Relaxed structures from a DFT study of an O vacancy near the interface of Al2O3 on GaN(0001)

They can include metastable forms and reference structures, such as a clean host or a free molecule. Learned potentials proposed many of the starting structures, and made any amorphous part.

A reaction's end (Al52Ga75H6N75O78), relaxed in r2SCAN:
286
Lattice="11.4785 0 0 -0.4415 11.47 0 -0.3313 -0.3754 23.6772" pbc="T T T"
N 7.857 5.498 0.039
N 0.789 10.086 0.039
N 8.736 2.458 0.118
N 2.523 4.005 0.063
N 10.95 4.783 0.12
N 6.535 0.171 0.233
N 0.333 1.686 0.19
N 4.745 6.266 0.179
N 6.957 8.556 0.153
N 3.898 9.363 0.189
N 1.68 7.06 0.253
N 10.037 7.834 0.301
N 9.149 10.893 0.287
Ga 5.155 1.482 0.67
Ga 2.155 2.196 0.697
Ga 7.35 3.739 0.679
Ga 4.307 4.465 0.749
Ga 2.54 10.627 0.746
Ga 10.474 3.007 0.773
Ga 1.223 5.238 0.797
Ga 9.573 6.001 0.806
Ga 6.554 6.75 0.777
Ga 3.476 7.572 0.826
Ga 0.339 8.354 0.837
Ga 5.662 9.826 0.829
Ga 10.963 11.335 0.802
Ga 8.295 0.732 0.859
Ga 8.678 9.087 0.892
N 5.186 1.433 2.661
N 2.114 2.193 2.668
N 10.505 2.963 2.722
N 7.397 3.721 2.675
N 4.309 4.48 2.71
N 1.23 5.254 2.739
N 6.535 6.78 2.734
N 2.541 10.614 2.708
N 10.956 11.365 2.741
N 8.29 0.684 2.783
N 9.615 6.006 2.754
N 3.439 7.555 2.759
N 0.356 8.321 2.769
N 8.725 9.084 2.812
N 5.649 9.846 2.764
Ga 3.434 0.926 3.343
Ga 5.643 3.205 3.333
Ga 6.509 0.176 3.371
Ga 0.357 1.687 3.362
Ga 8.73 2.477 3.373
Ga 2.551 3.966 3.359
Ga 10.945 4.739 3.389
Ga 7.844 5.49 3.364
Ga 4.766 6.263 3.358
Ga 1.674 7.033 3.396
Ga 10.061 7.794 3.394
Ga 6.959 8.56 3.411
Ga 3.87 9.349 3.377
Ga 0.798 10.102 3.406
Ga 9.183 10.875 3.406
N 6.526 0.163 5.319
N 3.43 0.913 5.302
N 0.355 1.67 5.319
N 8.748 2.452 5.327
N 5.652 3.204 5.292
N 2.548 3.962 5.316
N 10.95 4.729 5.34
N 7.858 5.497 5.314
N 4.769 6.271 5.31
N 1.672 7.022 5.342
N 10.071 7.788 5.342
N 3.873 9.34 5.325
N 0.791 10.085 5.346
N 6.976 8.57 5.351
N 9.196 10.862 5.352
Ga 5.192 1.427 5.948
Ga 4.324 4.479 5.923
Ga 8.299 0.662 5.963
Ga 2.112 2.178 5.973
Ga 10.518 2.941 5.981
Ga 7.416 3.719 5.955
Ga 1.233 5.238 5.986
Ga 9.62 6.006 5.972
Ga 6.541 6.776 5.952
Ga 3.442 7.547 5.951
Ga 0.353 8.301 5.995
Ga 8.757 9.071 5.983
Ga 5.642 9.85 5.963
Ga 2.548 10.606 5.984
Ga -0.517 11.361 6.006
N 8.309 0.644 7.914
N 5.185 1.422 7.893
N 2.109 2.166 7.932
N 10.532 2.92 7.94
N 7.429 3.715 7.905
N 4.329 4.484 7.865
N 9.623 5.997 7.922
N 6.561 6.789 7.895
N 3.446 7.547 7.896
N 0.361 8.281 7.942
N 8.784 9.063 7.932
N 5.647 9.855 7.91
N 2.535 10.594 7.933
N 1.23 5.226 7.952
N -0.496 11.336 7.963
Ga 6.528 0.179 8.549
Ga 8.752 2.424 8.543
Ga 5.648 3.205 8.499
Ga 2.587 3.944 8.532
Ga 4.788 6.273 8.481
Ga 6.997 8.59 8.52
Ga 3.875 9.338 8.54
Ga 3.433 0.896 8.583
Ga 0.362 1.635 8.631
Ga 10.917 4.719 8.575
Ga 7.86 5.504 8.564
Ga 1.693 7.026 8.571
Ga 10.091 7.762 8.61
Ga 9.209 10.853 8.583
Ga 0.801 10.032 8.661
N 5.649 3.219 10.426
N 4.818 6.286 10.403
N 6.512 0.228 10.492
N 3.416 0.882 10.536
N 8.756 2.423 10.483
N 2.627 3.925 10.491
N 10.891 4.71 10.548
N 7.833 5.504 10.531
N 1.74 6.974 10.529
N 7.011 8.643 10.454
N 3.869 9.351 10.482
N 9.233 10.862 10.531
N 0.359 1.599 10.627
N 10.089 7.724 10.56
N 0.809 9.942 10.634
Ga 7.407 3.69 11.043
Ga 4.396 4.526 11.047
Ga 1.25 5.171 10.971
Ga 5.65 9.904 11.042
Ga 10.491 2.897 11.139
Ga 6.537 6.848 11.082
Ga 3.515 7.551 11.05
Ga 8.806 9.083 11.092
Ga 8.298 0.641 11.185
Ga 5.163 1.484 11.152
Ga 2.14 2.168 11.194
Ga 2.539 10.574 11.226
Ga 9.558 5.997 11.272
Ga -0.49 11.225 11.3
Ga 0.368 8.096 11.458
H 8.329 0.59 12.721
O 1.136 4.934 12.801
O 6.631 7.389 12.848
O 3.993 7.481 12.844
O 4.828 1.871 12.944
O 7.323 3.352 12.869
O 4.802 4.74 12.899
O 9.094 9.004 12.949
O 5.36 10.028 12.858
O 1.846 2.376 13.038
O 10.401 2.985 13.091
O 9.081 6.161 13.146
O -0.275 10.747 13.142
O 2.561 10.879 13.115
Al 5.613 3.276 13.731
Al 8.176 7.689 13.684
Al 0.534 3.542 13.766
Al 0.879 6.38 13.785
H 2.53 8.405 13.778
Al 5.341 8.415 13.789
Al 8.731 2.931 13.889
Al 4.088 6.047 13.883
Al 4.203 10.958 13.913
H 1.884 8.626 14.058
Al 10.422 9.401 14.192
Al 1.121 11.164 14.347
Al 2.847 2.383 14.519
O 2.464 6.138 14.682
O 8.626 1.377 14.783
O -0.239 5.306 14.819
Al 9.4 5.768 14.915
O 6.964 8.65 14.859
O 5.517 0.526 15.045
O 4.129 3.562 14.985
O 4.331 9.477 14.958
O 5.079 6.856 15.076
O 9.636 7.709 15.1
O 0.404 0.794 15.245
O 6.652 3.022 15.229
O 8.976 4.067 15.168
O 0.576 9.604 15.232
O 3.02 0.747 15.258
O 1.377 3.147 15.324
O 9.348 10.364 15.293
Al 10.124 0.612 15.423
Al 7 1.233 15.625
O 7.559 6.002 15.675
Al 7.881 9.695 15.985
Al 6.486 7.344 16.131
Al 7.454 4.279 16.266
Al 2.502 6.563 16.399
Al 4.472 0.882 16.522
Al -0.062 5.225 16.623
Al 4.107 9.23 16.643
O 7.18 11.14 16.603
Al 0.644 2.073 16.658
Al 4.316 3.987 16.71
O 2.655 8.276 16.748
O 10.315 1.636 16.832
O 0.786 6.761 16.78
O 9.788 5.882 16.948
Al 0.919 8.892 16.854
Al 9.559 7.652 17.036
O 7.924 8.317 17.105
O 6.12 1.517 17.239
O 3.778 2.406 17.3
O 5.897 4.563 17.349
O 3.181 5.253 17.369
O 5.327 8.096 17.351
O 10.698 8.931 17.444
O 0.172 3.725 17.5
O 3.991 10.796 17.48
O 8.487 3.892 17.759
Al 7.081 0.416 18.117
O 1.484 1.437 18.143
Al 9.459 2.497 18.064
O 1.51 9.806 18.433
Al 9.052 5.404 18.706
O 8.461 1.206 18.776
Al 3.304 2.342 19.004
O 9.65 7.226 19.015
Al 5.055 7.699 19.059
Al 10.261 9.357 19.118
Al 1.531 -0.033 19.16
Al 5.879 4.656 19.182
O 5.887 10.82 19.289
O -0.642 11.067 19.289
Al 0.319 3.513 19.359
O 2.156 3.707 19.386
Al 2.903 5.361 19.362
O 4.626 6.026 19.39
O 1.624 6.659 19.427
O 3.722 8.822 19.424
O 8.671 10.157 19.374
Al 4.077 10.658 19.378
O 10.536 2.26 19.468
O 10.683 4.985 19.464
O 3.375 0.6 19.588
Al 1.913 8.462 19.648
Al 9.858 0.542 19.687
O 4.828 3.273 19.674
O 7.517 5.222 19.708
Al -0.238 6.692 19.843
O 6.48 8.115 19.939
Al 7.103 9.706 19.876
O 0.078 8.521 20.087
O 1.568 -0.293 21.122
O 6.73 2.085 21.344
O 0.524 3.637 21.298
O 3.027 5.175 21.302
O 3.955 10.622 21.329
O 9.329 0.653 21.418
O 3.394 2.29 21.528
O 5.789 4.784 21.538
O 2.019 8.64 21.47
Al 5.241 2.946 21.556
O 8.948 3.865 21.581
O 10.767 6.332 21.575
O 7.231 9.772 21.645
Al 3.142 0.459 21.676
Al 7.587 5.141 21.653
O 8.007 6.931 21.728
O 4.818 7.647 21.743
Al 2.227 3.66 21.842
O 10.011 9.274 21.753
Al 0.462 9.594 21.774
Al 8.34 2.145 21.913
Al 10.596 4.524 21.914
Al 6.618 8.08 21.893
Al 4.465 5.904 21.999
Al 3.644 9.001 22.013
Al 8.755 10.494 22.147
Al 9.61 7.539 22.157
H -0.023 1.289 22.846
H 6.244 -0.235 22.889
H 1.35 6.714 22.91
N 3.084 0.511 23.646
N 5.256 2.864 23.644

A reaction's end (Al52Ga75H6N75O78), relaxed in r2SCAN:
286
Lattice="11.4785 0 0 -0.4415 11.47 0 -0.3313 -0.3754 23.6772" pbc="T T T"
N 7.858 5.496 0.041
N 0.794 10.082 0.028
N 8.739 2.454 0.105
N 2.525 4.006 0.076
N 10.947 4.787 0.134
N 6.536 0.172 0.225
N 0.334 1.688 0.185
N 4.745 6.264 0.162
N 6.96 8.553 0.151
N 3.898 9.36 0.187
N 1.68 7.061 0.252
N 10.039 7.831 0.299
N 9.153 10.885 0.289
Ga 5.155 1.482 0.668
Ga 2.156 2.196 0.696
Ga 7.353 3.736 0.673
Ga 4.31 4.469 0.75
Ga 2.541 10.626 0.741
Ga 8.296 0.732 0.846
Ga 10.471 3.008 0.77
Ga 1.222 5.242 0.802
Ga 9.57 6.004 0.812
Ga 6.55 6.749 0.772
Ga 3.478 7.569 0.819
Ga 0.339 8.356 0.834
Ga 5.664 9.828 0.821
Ga 10.968 11.337 0.792
Ga 8.679 9.082 0.89
N 5.181 1.452 2.657
N 2.109 2.213 2.665
N 10.498 2.982 2.718
N 7.391 3.737 2.671
N 4.304 4.499 2.71
N 1.225 5.272 2.742
N 6.525 6.794 2.73
N 2.538 10.631 2.704
N 10.953 11.385 2.733
N 8.283 0.702 2.771
N 9.607 6.023 2.757
N 3.434 7.568 2.754
N 0.351 8.338 2.767
N 8.719 9.097 2.809
N 5.644 9.863 2.756
Ga 3.428 0.948 3.336
Ga 5.636 3.225 3.331
Ga 6.503 0.194 3.361
Ga 0.352 1.71 3.353
Ga 8.723 2.495 3.367
Ga 2.546 3.987 3.36
Ga 10.94 4.758 3.387
Ga 7.835 5.507 3.362
Ga 4.758 6.281 3.362
Ga 1.67 7.052 3.395
Ga 10.056 7.811 3.392
Ga 6.95 8.576 3.403
Ga 3.866 9.364 3.367
Ga 0.793 10.121 3.398
Ga 9.175 10.895 3.388
N 6.512 0.196 5.309
N 3.419 0.957 5.293
N 0.345 1.717 5.309
N 8.736 2.488 5.321
N 5.637 3.242 5.292
N 2.537 4.003 5.318
N 10.942 4.766 5.338
N 7.843 5.532 5.312
N 4.753 6.303 5.315
N 1.661 7.056 5.342
N 10.059 7.821 5.341
N 6.959 8.6 5.343
N 3.862 9.367 5.316
N 0.78 10.122 5.34
N 9.178 10.898 5.331
Ga 5.182 1.464 5.941
Ga 4.308 4.515 5.936
Ga 11.383 -0.06 5.972
Ga 8.283 0.699 5.95
Ga 2.102 2.223 5.972
Ga 10.505 2.985 5.978
Ga 7.4 3.753 5.95
Ga 1.222 5.277 5.995
Ga 9.607 6.035 5.966
Ga 6.524 6.809 5.954
Ga 3.427 7.581 5.958
Ga 0.343 8.336 5.985
Ga 8.738 9.11 5.961
Ga 5.628 9.883 5.954
Ga 2.546 10.648 5.959
N -0.088 -0.053 7.919
N 8.287 0.695 7.899
N 5.172 1.472 7.885
N 2.096 2.236 7.933
N 10.513 2.987 7.938
N 7.406 3.761 7.897
N 4.303 4.534 7.883
N 9.604 6.034 7.915
N 6.535 6.833 7.898
N 3.419 7.592 7.909
N 0.345 8.34 7.938
N 8.754 9.119 7.906
N 5.625 9.899 7.899
N 2.541 10.658 7.9
N 1.214 5.285 7.966
Ga 6.509 0.221 8.538
Ga 8.732 2.476 8.531
Ga 5.629 3.253 8.502
Ga 4.764 6.322 8.504
Ga 6.972 8.639 8.511
Ga 3.856 9.385 8.538
Ga 3.419 0.961 8.57
Ga 0.346 1.706 8.612
Ga 2.56 4.011 8.574
Ga 10.912 4.778 8.599
Ga 7.837 5.546 8.558
Ga 1.669 7.076 8.594
Ga 10.05 7.813 8.555
Ga 0.787 10.136 8.561
Ga 9.188 10.907 8.557
N 5.628 3.269 10.428
N 4.778 6.346 10.432
N 6.985 8.694 10.444
N 6.491 0.266 10.48
N 3.398 0.966 10.522
N 8.734 2.479 10.466
N 2.588 4.022 10.547
N 7.809 5.551 10.52
N 10.04 7.785 10.495
N 3.844 9.4 10.48
N 0.797 10.127 10.497
N 9.213 10.921 10.505
N 0.346 1.697 10.6
N 10.89 4.779 10.583
N 1.676 7.073 10.587
Ga 5.154 1.526 11.145
Ga 10.463 2.96 11.133
Ga 7.386 3.737 11.051
Ga 4.385 4.574 11.075
Ga 1.219 5.27 11.127
Ga 6.519 6.899 11.079
Ga 3.476 7.616 11.111
Ga 0.311 8.36 11.148
Ga 8.772 9.145 11.073
Ga 5.627 9.948 11.053
Ga -0.074 -0.12 11.248
Ga 8.275 0.696 11.163
Ga 2.121 2.242 11.21
Ga 2.529 10.654 11.179
Ga 9.538 6.05 11.252
H 8.307 0.632 12.697
H 0.142 8.508 12.705
O 6.64 7.43 12.841
O 4.842 1.833 12.945
O 7.31 3.332 12.865
O 4.844 4.727 12.922
O 3.935 7.51 12.899
O 9.101 9.031 12.923
O 5.348 10.038 12.871
O 1.129 4.976 12.953
O 1.824 2.369 13.075
O 10.369 2.936 13.07
O 9.066 6.153 13.108
O -0.296 10.932 13.085
O 2.548 10.861 13.064
Al 8.204 7.712 13.678
Al 5.617 3.231 13.751
Al 0.469 3.498 13.811
Al 5.333 8.435 13.811
Al 8.706 2.869 13.877
Al 4.187 6.064 13.891
Al 4.167 10.956 13.914
Al 10.537 9.459 14.021
H 0.648 7.543 14.103
Al 1.59 -0.223 14.272
Al 1.019 6.086 14.38
Al 2.834 2.396 14.562
O 8.643 1.317 14.77
O -0.36 4.971 14.852
Al 9.347 5.696 14.869
O 2.731 5.904 14.853
O 6.999 8.673 14.863
O 4.176 3.476 15.017
O 5.176 6.912 15.045
O 4.253 9.456 14.957
O 5.54 0.464 15.053
O 9.593 7.585 15.079
O 3.043 0.725 15.212
O 0.409 0.822 15.22
O 6.658 2.953 15.243
O 8.909 4.005 15.164
O 0.671 9.714 15.157
O 9.44 10.29 15.251
Al 10.138 0.552 15.402
O 1.381 3.127 15.4
Al 7.022 1.176 15.63
O 7.557 5.945 15.734
Al 7.956 9.68 15.971
Al 6.545 7.35 16.134
Al 7.457 4.212 16.304
Al 4.498 0.827 16.52
O 0.871 6.325 16.539
Al 2.586 6.433 16.523
Al -0.166 4.961 16.639
Al 4.078 9.159 16.641
O 7.259 11.12 16.606
Al 0.632 1.964 16.685
Al 4.367 3.898 16.742
O 2.588 8.189 16.787
Al 0.995 9.12 16.797
O 10.312 1.449 16.89
Al 9.611 7.593 16.947
O 9.804 5.826 17.003
O 7.99 8.304 17.099
O 6.134 1.45 17.246
O 3.791 2.33 17.312
O 5.929 4.486 17.387
O 5.328 8.05 17.35
O 10.824 8.806 17.397
O 3.282 5.153 17.495
O 3.979 10.738 17.468
O 0.008 3.517 17.577
O 8.527 3.828 17.782
Al 7.133 0.386 18.123
O 1.511 1.369 18.146
Al 9.55 2.455 18.085
O 1.556 9.837 18.422
Al 9.063 5.373 18.712
O 8.483 1.191 18.812
Al 3.292 2.301 19.005
O 9.689 7.235 19.037
Al 5.073 7.673 19.069
Al 10.262 9.248 19.079
Al 1.527 -0.059 19.199
Al 5.888 4.633 19.212
O 8.682 10.103 19.337
O 5.902 10.784 19.271
O -0.635 10.977 19.269
Al 0.302 3.453 19.44
O 2.124 3.653 19.4
Al 2.931 5.297 19.388
O 1.645 6.625 19.372
O 3.735 8.797 19.409
Al 4.091 10.634 19.367
O 10.567 2.17 19.548
O 10.699 4.954 19.481
O 4.652 6.014 19.453
O 3.398 0.579 19.614
Al 1.931 8.434 19.617
Al 9.868 0.463 19.685
O 4.798 3.269 19.684
O 7.533 5.205 19.712
Al -0.21 6.663 19.844
O 6.501 8.086 19.937
Al 7.119 9.675 19.866
O 0.118 8.498 20.072
O 1.574 -0.308 21.122
O 6.73 2.073 21.342
O 0.522 3.618 21.341
O 3.025 5.15 21.305
O 3.971 10.599 21.329
O 9.327 0.607 21.418
O 3.395 2.275 21.547
O 5.801 4.763 21.536
O 2.037 8.616 21.452
Al 5.239 2.93 21.564
O 8.957 3.851 21.585
O 10.789 6.32 21.581
O 7.247 9.748 21.635
Al 3.159 0.441 21.67
Al 7.597 5.125 21.658
O 8.017 6.913 21.731
O 4.83 7.641 21.743
O 10.026 9.249 21.744
Al 0.472 9.568 21.757
Al 8.349 2.119 21.892
Al 2.231 3.64 21.864
Al 10.596 4.519 21.935
Al 6.629 8.064 21.893
Al 4.475 5.895 21.976
Al 3.653 8.986 22.013
Al 9.621 7.522 22.153
Al 8.767 10.463 22.152
H -0.023 1.295 22.841
H 6.239 -0.232 22.881
H 1.347 6.713 22.909
N 3.087 0.507 23.644
N 5.256 2.863 23.645

A reaction's end (Al52Ga75H6N75O78), relaxed in HSE06:
286
Lattice="11.4785 0 0 -0.4415 11.47 0 -0.3313 -0.3754 23.6772" pbc="T T T"
N 7.857 5.499 0.044
N 0.789 10.087 0.044
N 8.737 2.458 0.125
N 2.524 4.005 0.062
N 10.951 4.783 0.122
N 6.535 0.171 0.239
N 0.333 1.686 0.197
N 4.744 6.268 0.18
N 6.956 8.557 0.155
N 3.897 9.364 0.187
N 1.679 7.062 0.258
N 10.038 7.834 0.3
N 9.15 10.894 0.285
Ga 5.155 1.482 0.673
Ga 2.155 2.197 0.699
Ga 7.35 3.74 0.68
Ga 4.306 4.467 0.749
Ga 2.541 10.628 0.746
Ga 10.475 3.008 0.777
Ga 1.224 5.239 0.798
Ga 9.575 6.002 0.804
Ga 6.554 6.752 0.777
Ga 3.475 7.574 0.827
Ga 0.338 8.354 0.839
Ga 5.661 9.827 0.83
Ga 10.962 11.336 0.804
Ga 8.296 0.731 0.861
Ga 8.679 9.088 0.889
N 5.186 1.435 2.663
N 2.115 2.195 2.671
N 10.505 2.965 2.726
N 7.398 3.723 2.677
N 4.309 4.482 2.711
N 1.231 5.255 2.74
N 6.535 6.781 2.734
N 2.542 10.616 2.708
N 10.956 11.366 2.744
N 8.291 0.685 2.785
N 9.616 6.008 2.753
N 3.439 7.557 2.761
N 0.356 8.323 2.771
N 8.725 9.086 2.81
N 5.649 9.848 2.765
Ga 3.434 0.928 3.344
Ga 5.642 3.208 3.333
Ga 6.51 0.177 3.371
Ga 0.357 1.688 3.363
Ga 8.729 2.478 3.374
Ga 2.551 3.968 3.36
Ga 10.946 4.742 3.389
Ga 7.845 5.492 3.363
Ga 4.766 6.265 3.358
Ga 1.675 7.035 3.396
Ga 10.06 7.795 3.393
Ga 6.959 8.562 3.409
Ga 3.87 9.351 3.377
Ga 0.798 10.104 3.406
Ga 9.184 10.876 3.406
N 6.527 0.165 5.319
N 3.431 0.916 5.303
N 0.355 1.672 5.32
N 8.748 2.454 5.328
N 5.652 3.207 5.293
N 2.549 3.964 5.317
N 10.95 4.732 5.34
N 7.859 5.5 5.314
N 4.77 6.273 5.31
N 1.672 7.025 5.342
N 10.071 7.791 5.341
N 3.874 9.342 5.326
N 0.792 10.087 5.346
N 6.976 8.572 5.35
N 9.196 10.864 5.352
Ga 5.193 1.429 5.947
Ga 4.324 4.482 5.922
Ga 8.299 0.664 5.963
Ga 2.112 2.181 5.973
Ga 10.518 2.944 5.979
Ga 7.416 3.722 5.953
Ga 1.234 5.24 5.985
Ga 9.621 6.008 5.971
Ga 6.542 6.778 5.951
Ga 3.443 7.55 5.95
Ga 0.353 8.303 5.993
Ga 8.757 9.073 5.982
Ga 5.643 9.852 5.962
Ga 2.548 10.609 5.983
Ga -0.517 11.364 6.005
N 8.31 0.648 7.913
N 5.185 1.425 7.893
N 2.109 2.17 7.932
N 10.533 2.924 7.939
N 7.428 3.719 7.903
N 4.328 4.487 7.865
N 9.623 6 7.92
N 6.561 6.792 7.894
N 3.447 7.55 7.895
N 0.362 8.285 7.941
N 8.783 9.066 7.931
N 5.647 9.858 7.908
N 2.537 10.598 7.931
N 1.231 5.228 7.951
N -0.496 11.34 7.962
Ga 6.528 0.181 8.547
Ga 8.752 2.43 8.538
Ga 5.648 3.209 8.497
Ga 2.586 3.948 8.532
Ga 4.789 6.275 8.481
Ga 6.996 8.593 8.518
Ga 3.876 9.341 8.538
Ga 3.433 0.899 8.582
Ga 0.363 1.639 8.629
Ga 10.918 4.722 8.573
Ga 7.861 5.508 8.562
Ga 1.693 7.028 8.568
Ga 10.091 7.765 8.605
Ga 9.209 10.856 8.581
Ga 0.802 10.037 8.656
N 5.649 3.224 10.423
N 4.82 6.288 10.404
N 6.511 0.23 10.491
N 3.415 0.887 10.535
N 8.757 2.432 10.476
N 2.626 3.93 10.491
N 10.891 4.714 10.547
N 7.835 5.509 10.529
N 1.742 6.976 10.525
N 7.012 8.648 10.453
N 3.869 9.353 10.48
N 9.235 10.865 10.529
N 0.358 1.604 10.627
N 10.09 7.729 10.556
N 0.812 9.948 10.629
Ga 7.406 3.694 11.041
Ga 1.248 5.176 10.975
Ga 3.517 7.553 11.047
Ga 5.648 9.907 11.043
Ga 5.164 1.49 11.149
Ga 10.49 2.902 11.138
Ga 4.396 4.528 11.05
Ga 6.54 6.853 11.079
Ga 8.806 9.086 11.09
Ga 8.299 0.65 11.172
Ga 2.14 2.174 11.194
Ga 2.542 10.579 11.225
Ga 9.559 6.003 11.271
Ga -0.488 11.228 11.296
Ga 0.371 8.103 11.437
H 8.338 0.617 12.715
O 1.13 4.935 12.803
O 6.635 7.396 12.844
O 3.991 7.481 12.842
O 4.83 1.88 12.935
O 7.321 3.355 12.866
O 4.791 4.739 12.906
O 9.099 9.002 12.947
O 5.352 10.022 12.859
O 1.848 2.382 13.038
O 10.399 2.988 13.089
O 9.082 6.168 13.146
O -0.269 10.74 13.139
O 2.561 10.874 13.117
Al 5.608 3.274 13.731
Al 8.179 7.691 13.684
Al 0.533 3.541 13.764
Al 0.875 6.381 13.786
H 2.526 8.395 13.792
Al 5.342 8.41 13.789
Al 8.724 2.932 13.888
Al 4.087 6.054 13.882
Al 4.198 10.943 13.919
H 1.881 8.625 14.069
Al 10.424 9.399 14.189
Al 1.117 11.158 14.349
Al 2.842 2.378 14.523
O 2.466 6.137 14.684
O 8.627 1.378 14.781
O -0.241 5.307 14.82
Al 9.397 5.772 14.916
O 6.969 8.649 14.855
O 5.511 0.523 15.038
O 4.129 3.547 14.994
O 4.332 9.469 14.963
O 5.084 6.864 15.066
O 9.628 7.709 15.103
O 0.403 0.789 15.243
O 6.655 3.019 15.225
O 8.968 4.073 15.161
O 0.572 9.597 15.233
O 3.016 0.743 15.259
O 1.369 3.14 15.323
O 9.352 10.366 15.286
Al 10.124 0.612 15.419
Al 6.997 1.227 15.616
O 7.555 6.002 15.686
Al 7.89 9.69 15.976
Al 6.488 7.349 16.127
Al 7.455 4.277 16.265
Al 2.498 6.554 16.402
Al 4.473 0.876 16.52
Al -0.068 5.219 16.62
Al 4.104 9.22 16.647
O 7.184 11.134 16.587
Al 0.643 2.067 16.659
Al 4.317 3.974 16.717
O 10.319 1.634 16.826
O 0.785 6.749 16.784
O 2.649 8.268 16.751
O 9.786 5.877 16.943
Al 0.915 8.883 16.854
Al 9.553 7.644 17.04
O 7.923 8.32 17.101
O 6.123 1.502 17.229
O 3.783 2.395 17.311
O 5.897 4.549 17.354
O 3.186 5.248 17.37
O 5.324 8.087 17.352
O 10.695 8.921 17.447
O 0.17 3.721 17.498
O 3.991 10.788 17.479
O 8.491 3.888 17.757
Al 7.086 0.403 18.102
O 1.477 1.436 18.148
Al 9.464 2.493 18.058
O 1.501 9.801 18.435
Al 9.054 5.393 18.707
O 8.467 1.195 18.762
Al 3.309 2.341 19.015
O 9.647 7.208 19.008
Al 5.052 7.699 19.062
Al 10.271 9.364 19.117
Al 1.532 -0.034 19.162
Al 5.879 4.654 19.185
O 5.891 10.815 19.281
O -0.643 11.069 19.294
Al 0.319 3.507 19.356
O 2.157 3.704 19.391
Al 2.905 5.358 19.365
O 4.627 6.025 19.392
O 1.624 6.658 19.431
O 3.718 8.821 19.424
O 8.677 10.151 19.387
Al 4.077 10.655 19.375
O 10.531 2.259 19.466
O 10.685 4.978 19.463
O 3.372 0.596 19.587
Al 1.907 8.46 19.649
Al 9.855 0.542 19.689
O 4.828 3.276 19.682
O 7.518 5.211 19.711
Al -0.243 6.685 19.838
O 6.472 8.121 19.945
Al 7.105 9.706 19.88
O 0.071 8.514 20.087
O 1.57 -0.297 21.122
O 0.525 3.638 21.298
O 3.032 5.171 21.303
O 3.953 10.621 21.325
O 9.322 0.653 21.418
O 6.732 2.099 21.355
O 3.394 2.286 21.526
O 5.791 4.788 21.543
O 2.015 8.641 21.468
Al 5.242 2.953 21.564
O 8.95 3.866 21.591
O 10.76 6.328 21.571
O 7.234 9.768 21.647
Al 3.141 0.454 21.675
Al 7.588 5.139 21.658
O 8.004 6.931 21.73
O 4.815 7.648 21.746
Al 2.229 3.659 21.839
O 10.016 9.274 21.76
Al 0.462 9.595 21.778
Al 8.339 2.149 21.922
Al 10.597 4.523 21.914
Al 6.617 8.079 21.896
Al 4.466 5.905 22.001
Al 3.64 9.001 22.009
Al 8.758 10.492 22.144
Al 9.608 7.537 22.156
H 6.245 -0.237 22.898
H -0.024 1.291 22.856
H 1.348 6.716 22.917
N 3.085 0.513 23.648
N 5.255 2.865 23.651
